Relaxed structures: amorphous Si60H40 at 2.001 g/cm³

A learned potential made each cell by melting and quenching, and DFT then relaxed it at 0 K.

A cell of the glass, at a fixed density (56 H and 84 Si atoms), relaxed in r2SCAN+rVV10:
140
Lattice="12.6088 0 0 0 12.6088 0 0 0 12.6088" pbc="T T T"
Si 10.1 6.394 0.001
Si 0.802 0.463 0.166
Si 3.451 2.83 0.202
H 8.167 8.841 0.187
Si 3.589 9.398 0.231
Si 9.275 10.059 0.235
Si 5.649 6.48 0.289
H 9.932 5.019 0.508
Si 10.328 2.557 0.603
H 7.137 2.765 0.589
Si 1.561 4.153 0.596
H 8.371 11.17 0.616
H 9.849 1.142 0.69
H 1.252 9.285 0.686
Si 6.578 8.678 0.77
H 10.794 11.615 0.93
Si 0.048 2.476 1.096
H 9.61 7.262 1.109
H 9.987 9.487 1.395
Si 6.508 1.726 1.473
H 9.578 3.361 1.587
Si 12.178 11.607 1.551
Si 0.622 9.576 2.001
Si 4.613 2.918 2.192
Si 5.109 5.208 2.173
Si 12.488 7.371 2.16
H 6.81 11.871 2.356
Si 3.55 12.202 2.403
H 8.902 12.399 2.385
Si 1.294 5.527 2.477
Si 3.763 8.716 2.452
H 7.846 6.727 2.819
Si 8.199 0.986 2.91
H 10.107 5.067 2.911
Si 3.329 6.491 2.876
H 11.196 7.158 2.868
Si 6.017 9.114 2.957
H 9.165 2.078 3.114
H 6.238 5.372 3.088
Si 5.67 11.415 3.192
Si 0.786 2.172 3.331
H 9.38 9.603 3.315
Si 2.392 10.361 3.311
Si 3.085 1.615 3.527
Si 12.099 0.194 3.578
H 7.078 3.576 3.574
H 10.666 0.528 3.768
Si 7.217 7.4 3.996
H 10.195 3.068 4.247
Si 0.349 4.327 4.221
Si 10.628 4.491 4.181
H 7.708 0.677 4.272
H 11.454 9.014 4.36
Si 10.046 9.39 4.629
H 6.202 6.54 4.658
H 7.889 10.718 4.747
H 12.54 11.887 4.669
Si 6.411 3.373 4.884
H 5.989 1.95 4.97
Si 3.332 6.44 5.154
H 10.062 10.694 5.331
Si 6.633 11.311 5.304
H 11.823 1.482 5.352
H 0.669 9.56 5.523
Si 2.012 10.208 5.593
Si 8.777 7.683 5.655
Si 3.38 1.072 5.825
Si 4.724 4.682 5.835
H 4.765 0.499 5.874
Si 1.289 5.616 5.929
Si 9.549 5.502 5.974
Si 3.616 8.555 6.202
H 11.645 7.994 6.251
Si 7.933 3.883 6.516
Si 5.642 9.646 6.599
Si 11.232 1.275 6.689
Si 1.737 12.258 6.723
Si 7.463 0.179 6.912
Si 9.007 1.887 6.943
Si 0.147 7.336 6.976
H 11.937 10.634 6.959
Si 3.53 3.038 7.108
Si 7.074 7.874 7.229
H 8.572 9.856 7.208
H 1.189 8.342 7.292
Si 5.685 5.943 7.509
Si 1.513 4.082 7.64
Si 11.15 11.733 7.566
Si 8.892 11.171 7.817
Si 12.014 3.087 7.875
Si 10.536 4.942 7.998
Si 3.815 7.234 8.121
H 10.078 8.702 8.323
H 9.09 1.842 8.449
H 2.581 6.45 8.428
Si 4.974 10.929 8.459
Si 6.8 4.175 8.556
H 7.655 8.053 8.585
Si 5.974 0.414 8.654
Si 2.74 11.42 8.683
Si 11.971 6.504 8.949
H 0.117 9.628 8.971
Si 4.48 2.18 9.078
H 8.694 11 9.283
Si 8.839 4.716 9.654
Si 10.491 8.189 9.665
Si 1.408 9.804 9.682
Si 0.937 4.963 9.762
H 2.007 8.449 9.845
Si 11.329 12.105 9.829
H 10.126 0.352 9.985
H 5.998 6.645 10.037
Si 4.929 7.678 10.045
H 7.398 9.627 9.956
Si 2.772 0.615 10.139
Si 12.223 3.048 10.185
Si 5.931 9.752 10.159
H 9.558 1.866 10.429
Si 0.461 0.896 10.53
H 4.186 4.894 10.511
Si 7.006 0.626 10.704
Si 8.927 6.817 10.662
H 7.415 2.049 10.821
Si 4.71 3.563 10.949
Si 10.041 3.153 10.972
H 7.663 7.513 10.98
Si 10.771 10.128 11.004
H 1.077 10.303 11.038
H 8.206 12.39 10.971
H 6.118 3.741 11.377
Si 1.677 5.908 11.724
H 12.39 8.279 11.739
H 6.552 5.789 11.947
Si 3.642 7.264 11.898
H 11.885 9.992 11.974
Si 5.568 10.43 12.293
H 2.558 10.381 12.429
Si 5.634 0.15 12.53
Si 12.354 7.004 12.475
Si 3.237 0.509 12.596

A cell of the glass, at a fixed density (56 H and 84 Si atoms), relaxed in r2SCAN+rVV10:
140
Lattice="12.6088 0 0 0 12.6088 0 0 0 12.6088" pbc="T T T"
Si 3.324 10.247 0.012
Si 4.6 3.066 0.254
H 2.447 4.753 0.32
Si 1.778 6.081 0.253
Si 12.399 9.415 0.323
Si 12.465 0.377 0.418
Si 7.254 10.681 0.369
H 0.329 5.879 0.55
Si 8.374 2.068 0.577
Si 5.871 6.386 0.841
Si 3.692 1.046 0.906
H 10.39 7.5 1.264
Si 5.207 10.188 1.333
H 11.397 0.028 1.403
Si 8.116 6.802 1.484
Si 1.7 9.67 1.515
H 9.642 9.731 1.742
Si 10.806 8.807 1.827
Si 1.605 0.968 1.888
Si 0.594 3.041 1.912
Si 2.612 7.557 1.856
Si 5.003 4.532 1.961
H 9.625 12.187 1.955
H 1.404 4.257 2.101
Si 4.864 8.026 2.117
H 11.276 5.952 2.172
Si 8.199 11.86 2.161
Si 4.896 12.291 2.386
H 3.796 4.976 2.72
H 12.068 2.981 2.872
H 10.675 1.127 3.049
H 9.809 4.262 3.002
Si 6.779 0.864 3.094
Si 10.733 5.348 3.416
H 0.655 6.062 3.417
H 2.971 2.966 3.533
Si 6.091 3.095 3.503
H 6.166 5.711 3.639
H 10.975 11.587 3.583
H 3.997 12.172 3.574
Si 1.955 10.315 3.688
H 3.409 9.994 3.765
Si 1.83 6.839 3.888
H 9.042 2.58 4.001
Si 5.818 7.113 4.011
Si 8.096 10.42 4.036
Si 1.549 12.551 3.971
Si 11.304 8.674 4.09
H 1.206 4.079 4.161
Si 10.098 1.595 4.327
H 0.146 0.067 4.421
H 6.787 0.519 4.569
Si 4.026 2.69 4.556
Si 7.807 8.136 4.619
Si 10.364 10.703 4.618
Si 12.503 4.514 4.683
H 2.718 5.959 4.691
Si 9.872 7.006 4.842
H 8.58 4.652 4.876
Si 0.88 8.672 4.898
H 9.417 0.475 5.031
H 4.838 6.958 5.116
Si 7.311 4.006 5.309
Si 3.183 0.684 5.48
Si 11.747 2.578 5.622
H 0.21 5.521 5.738
H 0.381 1.781 5.765
H 3.66 10.21 5.805
Si 6.709 11.114 5.791
Si 4.44 11.434 6.136
H 11.904 0.168 6.291
H 0.974 8.763 6.381
Si 3.647 3.834 6.528
H 5.274 8.453 6.493
Si 6.681 8.919 6.557
Si 11.266 11.48 6.602
H 2.443 1.056 6.785
Si 7.501 2.205 6.789
H 2.215 3.49 6.758
Si 10.732 7.196 7.023
H 3.565 7.088 7.071
H 12.361 10.597 7.07
Si 6.441 5.161 7.228
H 11.267 8.585 7.185
Si 7.654 12.579 7.294
Si 4.219 5.827 7.529
Si 11.19 3.463 7.643
Si 5.535 3.025 7.755
H 0.315 0.912 7.909
H 0.917 5.572 7.865
Si 12.041 5.586 8.021
Si 9.702 11.975 8.196
H 2.072 2.658 8.359
Si 9.066 2.941 8.374
Si 4.54 11.357 8.449
H 4.52 8.234 8.463
Si 1.546 1.312 8.614
H 12.081 2.787 8.613
Si 7.615 8.545 8.578
Si 9.227 6.962 8.74
H 0.459 9.897 8.758
Si 8.096 4.971 8.894
Si 6.265 0.029 9.234
H 11.736 5.747 9.48
Si 4.632 9.293 9.501
Si 8.883 10.257 9.484
Si 2.688 12.184 9.525
Si 9.949 1.172 9.659
H 11.397 1.409 9.904
Si 5.459 2.142 9.875
H 0.702 4.124 9.937
Si 3.767 5.443 9.857
Si 1.209 10.469 9.91
H 0.782 6.84 9.951
H 0.797 1.699 10.052
Si 10.035 8.44 10.343
Si 6.447 8.313 10.556
H 10.004 3.47 10.691
Si 2.068 6.811 10.69
H 11.483 8.435 10.657
H 11.048 11.298 10.694
Si 3.535 3.266 10.802
Si 2.765 8.999 10.776
Si 1.169 3.05 10.851
Si 7.522 11.562 10.865
Si 7.354 4.965 11.052
Si 5.511 6.306 11.146
H 5.065 12.217 11.353
Si 12.297 11.211 11.49
H 10.162 6.474 11.623
Si 9.027 0.486 11.658
Si 3.601 12.317 11.654
Si 6.677 2.862 11.786
H 9.382 8.526 11.83
Si 9.995 3.46 12.2
H 0.111 8.175 12.166
H 10.021 12.192 12.305
Si 9.176 5.617 12.378
Si 12.172 2.663 12.507
Si 7.817 8.494 12.515

A cell of the glass, at a fixed density (56 H and 84 Si atoms), relaxed in r2SCAN+rVV10:
140
Lattice="12.6088 0 0 0 12.6088 0 0 0 12.6088" pbc="T T T"
H 11.409 4.251 0.135
H 0.152 2.748 0.154
Si 7.184 11.019 0.425
H 10.296 6.576 0.539
Si 10.325 9.976 0.639
H 4.177 10.816 0.623
Si 4.686 3.929 0.723
Si 12.604 10.292 0.926
Si 12.586 0.003 1.011
Si 6.165 5.693 1.015
Si 2.181 0.74 1.095
Si 5.505 7.942 1.147
H 8.236 7.62 1.214
Si 9.713 7.763 1.219
Si 6.033 0.226 1.286
Si 9.46 2.259 1.514
H 7.49 10.335 1.724
H 9.334 3.635 2.098
H 6.545 8.377 2.13
H 0.436 9.469 2.095
Si 1.935 6.901 2.17
H 1.98 11.052 2.158
Si 11.518 1.611 2.309
H 1.433 3.641 2.299
Si 3.71 8.353 2.544
Si 7.711 1.122 2.576
H 2.436 5.589 2.68
Si 4.382 3.176 2.926
H 10.521 4.992 2.915
Si 10.341 10.439 2.966
Si 3.095 10.523 2.974
Si 3.084 1.242 3.146
Si 7.194 5.088 3.063
Si 4.682 12.209 3.11
H 8.603 5.552 3.169
Si 0.384 3.188 3.269
Si 10.518 8.134 3.377
H 11.648 11.081 3.361
Si 0.042 7.136 3.491
Si 6.606 2.87 3.705
H 7.263 9.779 3.719
Si 11.702 5.038 3.812
Si 8.961 12.137 3.78
Si 10.542 1.083 4.354
H 9.203 3.946 4.546
H 9.785 7.501 4.513
Si 4.838 8.027 4.566
Si 4.091 4.563 4.748
Si 1.464 1.707 4.76
Si 5.921 6.009 4.816
H 2.773 5.243 4.918
Si 6.405 9.72 4.94
H 11.248 5.01 5.224
Si 2.341 10.437 5.188
H 8.326 11.651 5.237
Si 5.521 11.847 5.235
H 11.692 9.814 5.364
Si 9.358 2.782 5.457
Si 12.308 0.429 5.649
Si 1.017 7.295 5.581
H 6.515 0.254 5.703
Si 0.15 10.772 5.729
Si 3.026 8.349 5.956
H 7.326 9.352 6.045
Si 7.023 2.632 6.12
H 1.061 5.908 6.165
H 8.237 7.405 6.156
H 10.449 11.454 6.341
H 0.069 8.06 6.431
Si 3.535 11.987 6.442
Si 4.63 3.199 6.536
H 10.295 3.265 6.504
H 0.838 3.734 6.522
Si 2.89 1.661 6.602
H 7.19 4.035 6.65
H 10.207 8.424 6.552
Si 7.199 6.51 6.748
Si 9.075 11.886 6.68
H 9.032 0.746 6.889
H 11.235 5.876 7.149
H 0.235 10.388 7.324
H 3.204 8.324 7.425
Si 1.276 4.456 7.755
Si 11.953 1.099 7.86
H 5.533 8.995 7.862
H 11.056 2.276 8.016
H 9.403 4.352 7.969
Si 3.566 4.712 7.98
Si 10.015 8.803 7.979
Si 12.148 5.898 8.327
H 0.263 7.195 8.3
H 6.995 10.176 8.292
Si 8.438 10.466 8.345
Si 6.389 1.691 8.371
Si 1.452 1.825 8.436
Si 8.317 5.291 8.368
Si 6.033 7.706 8.403
Si 3.692 11.142 8.576
H 3.781 9.677 8.72
Si 11.89 10.02 8.684
H 0.976 3.311 8.863
H 1.936 8.606 9.135
Si 4.221 6.536 9.212
Si 4.834 3.224 9.297
H 2.42 11.556 9.255
H 3.028 7.398 9.368
Si 5.469 12.378 9.368
Si 9.297 7.182 9.484
Si 11.409 12.135 9.467
H 8.542 0.561 9.673
Si 6.785 4.372 9.898
Si 0.852 9.006 10.05
H 6.453 11.542 10.122
Si 9.193 11.869 10.051
Si 11.073 5.977 10.358
Si 7.262 7.902 10.419
Si 1.929 1.331 10.588
Si 7.175 2.192 10.613
H 3.024 4.45 10.634
H 4.576 6.113 10.598
H 11.816 3.025 10.674
Si 4.127 0.708 10.981
H 4.875 9.678 11.108
Si 0.237 12.469 11.26
Si 10.862 3.925 11.391
Si 0.04 7.302 11.4
Si 7.257 5.873 11.577
Si 1.412 10.496 11.71
H 8.727 5.78 11.794
Si 6.082 9.297 11.904
Si 8.921 2.797 11.966
H 3.038 7.597 11.998
Si 2.808 4.522 12.108
Si 5.525 1.942 12.336
Si 1.589 2.616 12.449
Si 3.285 11.68 12.407
Si 9.255 11.832 12.367
Si 1.986 6.643 12.481
H 11.97 8.053 12.487
H 8.084 3.9 12.562

A cell of the glass, at a fixed density (56 H and 84 Si atoms), relaxed in r2SCAN+rVV10:
140
Lattice="12.6088 0 0 0 12.6088 0 0 0 12.6088" pbc="T T T"
H 1.767 8.22 0.004
H 10.083 10.769 0.342
Si 4.786 2.562 0.393
H 9.32 5.589 0.615
Si 9.216 1.569 0.681
Si 1.22 4.878 0.715
Si 0.781 10.734 0.716
Si 11.274 11.591 0.673
Si 2.875 7.934 0.939
H 9.688 8.349 0.866
Si 4.028 11.708 0.857
Si 1.911 0.189 1.07
Si 6.316 7.246 1.165
H 9.81 0.477 1.503
H 5.164 12.409 1.546
Si 12.221 3.424 1.58
H 12.063 7.793 1.637
H 0.897 9.746 1.826
Si 9.194 5.153 2.032
Si 7.528 10.42 1.985
H 7.522 0.783 2.129
Si 6.12 3.164 2.107
Si 3.746 9.771 2.086
Si 9.449 9.061 2.152
Si 8.434 2.986 2.313
Si 1.966 6.352 2.35
H 10.693 9.775 2.541
Si 0.392 1.407 2.595
Si 5.852 8.999 2.698
Si 7.338 6.194 2.934
Si 12.463 7.115 2.902
Si 11.596 12.149 2.895
H 3.908 1.079 2.952
Si 11.285 5.095 3.028
H 9.29 8.024 3.2
Si 7.706 12.401 3.223
H 3.024 3.677 3.423
Si 5.62 4.804 3.66
Si 3.274 5.091 3.841
Si 2.831 10.791 3.975
H 7.629 7.122 4.054
Si 3.964 0.234 4.179
H 1.053 3.801 4.209
Si 0.476 10.867 4.164
Si 9.745 12.199 4.334
Si 8.904 3.113 4.61
Si 0.879 2.399 4.664
Si 12.573 8.611 4.681
Si 6.176 0.193 4.93
H 9.633 7.36 5.062
Si 5.801 8.842 5.126
Si 10.706 4.517 5.175
Si 6.915 3.978 5.437
H 0.161 11.638 5.417
H 11.346 8.633 5.519
H 9.183 9.207 5.523
Si 3.574 9.29 5.593
Si 2.715 1.447 5.676
Si 9.906 1.373 5.782
Si 9.006 10.622 5.934
Si 2.322 5.6 5.96
Si 1.78 7.851 5.964
Si 6.641 10.848 6.1
Si 11.775 2.724 6.233
H 1.092 4.806 6.246
Si 9.778 6.391 6.177
H 5.136 5.69 6.265
Si 6.373 2.002 6.521
H 2.061 0.488 6.619
H 1.771 10.799 6.575
Si 7.694 5.646 6.895
H 9.246 0.915 7.045
Si 4.2 2.648 6.986
H 3.683 9.869 6.964
H 4.093 12.144 7.007
Si 6.613 7.726 7.103
Si 4.184 4.962 7.151
H 12.259 9.748 7.206
H 9.753 10.866 7.201
H 1.482 8.167 7.392
H 7.773 8.576 7.528
Si 0.751 10.641 7.63
H 1.58 3.046 7.815
Si 5.193 11.568 7.832
Si 10.644 7.448 8.09
H 10.178 8.856 8.113
H 12.125 7.448 8.185
H 3.705 7.499 8.229
Si 12.512 0.059 8.331
H 10.155 4.42 8.303
H 5.789 0.153 8.5
Si 7.722 2.206 8.469
Si 12.015 2.326 8.539
Si 8.688 4.335 8.58
Si 2.661 2.487 8.712
H 0.223 5.065 8.679
Si 4.97 8.072 8.788
H 10.561 2.206 8.901
H 1.677 6.912 8.972
H 7.787 11.82 9.054
H 3.012 12.128 9.173
H 10.096 6.783 9.305
Si 4.905 4.827 9.365
Si 1.908 0.465 9.483
Si 1.939 9.928 9.531
Si 4.284 10.182 9.478
Si 8.557 0.345 9.649
H 8.026 9.608 9.551
Si 1.112 5.738 9.678
Si 10.782 12.198 9.799
Si 6.047 2.86 9.955
H 8.506 4.825 9.977
H 1.558 8.608 10.094
Si 2.809 4.25 10.233
H 10.703 10.756 10.185
H 1.49 10.938 10.52
Si 5.529 6.721 10.551
H 3.63 1.206 10.847
Si 0.369 3.006 10.785
Si 8.318 9.39 10.995
Si 5.136 1.078 11.181
H 9.787 9.297 11.185
Si 5.08 11.313 11.409
H 10.122 3.763 11.484
Si 1.301 0.998 11.596
H 11.219 5.62 11.646
H 8.611 6.389 11.592
Si 11.649 0.609 11.675
Si 0.011 6.131 11.689
Si 7.482 7.356 11.682
Si 7.654 0.629 11.817
Si 6.753 3.699 12.043
H 12.476 7.585 12.004
H 6.635 5.166 12.233
H 1.434 10.138 12.153
Si 10.943 2.825 12.3
H 8.187 3.466 12.344
Si 7.258 10.994 12.306
Si 3.322 4.349 12.503
Si 4.406 6.486 12.607
